Relaxed surfaces of CaIr2P2 (I4/mmm)

Miller indices refer to the conventional cell with roughly a = 4.0 Å, c = 9.8 Å. A slab's termination, or an adsorbate's site, needn't be the most stable one. Unless it was free, the lattice is the bulk crystal's, which may come from another functional.

A (001) slab (6 Ca, 12 Ir and 12 P atoms), relaxed in r2SCAN with the first 10 atoms held:
30
Lattice="3.9989 0 0 0 7.9978 0 0 0 28.5663" pbc="T T F"
Ca 1.999 1.999 12.4
Ca 1.999 5.998 12.4
P 0 0 13.524
P 0 3.999 13.524
Ir 1.999 0 14.845
Ir 0 1.999 14.845
Ir 1.999 3.999 14.845
Ir 0 5.998 14.845
P 1.999 1.999 16.166
P 1.999 5.998 16.166
Ca 0 0 7.571
Ca 0 3.999 7.571
P 1.999 1.999 8.575
P 1.999 5.998 8.575
Ir 1.999 0 9.908
Ir 0 1.999 9.911
Ir 1.999 3.999 9.908
Ir 0 5.998 9.911
P 0 0 11.269
P 0 3.999 11.269
Ca 0 0 17.357
Ca 0 3.999 17.357
P 0.003 1.999 19.528
P 0.003 5.998 19.528
Ir 0.004 0 20.732
Ir 0.004 3.999 20.732
Ir 2.003 1.999 20.761
Ir 2.003 5.998 20.761
P 2.003 0 21.993
P 2.003 3.999 21.993

A (103) slab (6 Ca, 12 Ir and 12 P atoms), relaxed in r2SCAN with the first 10 atoms held:
30
Lattice="3.9989 0 0 -1.9994 7.7391 0 0 0 28.9173" pbc="T T F"
Ir 0 3.085 12.564
P 0 0.701 12.803
Ca 0 6.18 13.195
P 1.999 3.92 13.587
Ir 1.999 1.535 13.827
Ir 1.999 7.725 15.09
P 1.999 5.34 15.33
Ca 0 3.08 15.722
P 1.999 0.82 16.114
Ir 0 6.175 16.354
P 0 6.915 7.702
Ir 1.999 1.514 7.869
Ca 1.999 4.678 7.882
P 0 2.555 8.099
Ir 1.999 7.532 8.694
Ir 0 6.063 10.011
P 0 3.738 10.175
Ca 1.999 1.471 10.662
P 1.999 6.891 10.898
Ir 1.999 4.483 11.192
Ir 1.999 4.777 17.726
P 1.999 2.369 18.019
Ca 0 0.051 18.255
P 0 5.522 18.742
Ir 0 3.197 18.906
Ir 1.999 1.729 20.223
P 0 6.705 20.818
Ir 0 0.007 21.049
Ca 1.999 4.582 21.035
P 0 2.345 21.215

A (105) slab (12 Ca, 24 Ir and 24 P atoms), relaxed in r2SCAN with the first 26 atoms held:
60
Lattice="7.9978 0 0 -1.9994 11.1291 0 0 0 25.5626" pbc="T T F"
P 0 1.655 10.893
P 3.999 1.655 10.893
Ca 1.999 3.945 11.024
Ca 5.998 3.945 11.024
P 0 6.235 11.155
P 3.999 6.235 11.155
Ir 0 8.611 11.463
Ir 3.999 8.611 11.463
Ir 1.999 6.815 12.342
Ir 5.998 6.815 12.342
P 1.999 9.192 12.65
P 5.998 9.192 12.65
Ca 1.999 0.353 12.781
Ca 5.998 0.353 12.781
P 0 2.643 12.912
P 3.999 2.643 12.912
Ir 0 5.019 13.221
Ir 3.999 5.019 13.221
Ir 1.999 3.223 14.099
Ir 5.998 3.223 14.099
P 1.999 5.6 14.407
P 5.998 5.6 14.407
Ca 0 7.89 14.538
Ca 3.999 7.89 14.538
P 1.999 10.18 14.669
P 5.998 10.18 14.669
Ca 0.002 0.073 7.627
P 1.999 2.24 7.756
P 5.997 2.239 7.759
Ir 1.939 4.521 8.12
Ir 6.057 4.52 8.12
P -0.001 5.63 8.15
P 3.997 5.293 8.47
Ir 3.997 2.766 8.819
Ir 0 2.703 8.856
Ca 1.973 7.524 9.164
Ca 6.023 7.498 9.212
P -0.011 9.801 9.369
P 4.011 9.79 9.361
Ir 2.024 0.997 9.783
Ir 5.972 0.992 9.781
Ir 2.001 10.334 10.568
Ir 5.997 10.377 10.622
Ir 0.002 1.458 14.94
Ir 3.998 1.5 14.994
Ir 0.026 10.842 15.781
Ir 3.974 10.838 15.78
P 1.988 2.044 16.201
P 6.009 2.033 16.193
Ca -0.025 4.336 16.351
Ca 4.026 4.31 16.399
Ir 2.001 9.069 16.744
Ir 5.999 9.131 16.707
P 2.001 6.542 17.093
P 6 6.205 17.413
Ir -0.058 7.315 17.442
Ir 4.059 7.314 17.442
P 0.001 9.595 17.804
P 3.999 9.594 17.807
Ca -0.002 0.633 17.936
